Relaxed structures: MgSe/ZnTe on MgSe(001)

Each layer is strained to the substrate's lattice, and an alloy is one quasirandom cell.

A superlattice of the two layers (Mg6Se6Te6Zn6), relaxed in r2SCAN:
24
Lattice="4.196 0 0 0 4.196 0 0 0 36.5838" pbc="T T T"
Mg 0 0 0.759
Se 2.098 0 2.241
Mg 2.098 2.098 3.721
Se 0 2.098 5.197
Mg 0 0 6.675
Se 2.098 0 8.153
Mg 2.098 2.098 9.632
Se 0 2.098 11.109
Mg 0 0 12.589
Se 2.098 0 14.067
Mg 2.098 2.098 15.545
Se 0 2.098 17.021
Zn 0 0 18.371
Te 2.098 0 19.934
Zn 2.098 2.098 21.498
Te 0 2.098 23.063
Zn 0 0 24.629
Te 2.098 0 26.194
Zn 2.098 2.098 27.759
Te 0 2.098 29.325
Zn 0 0 30.892
Te 2.098 0 32.456
Zn 2.098 2.098 34.021
Te 0 2.098 35.585
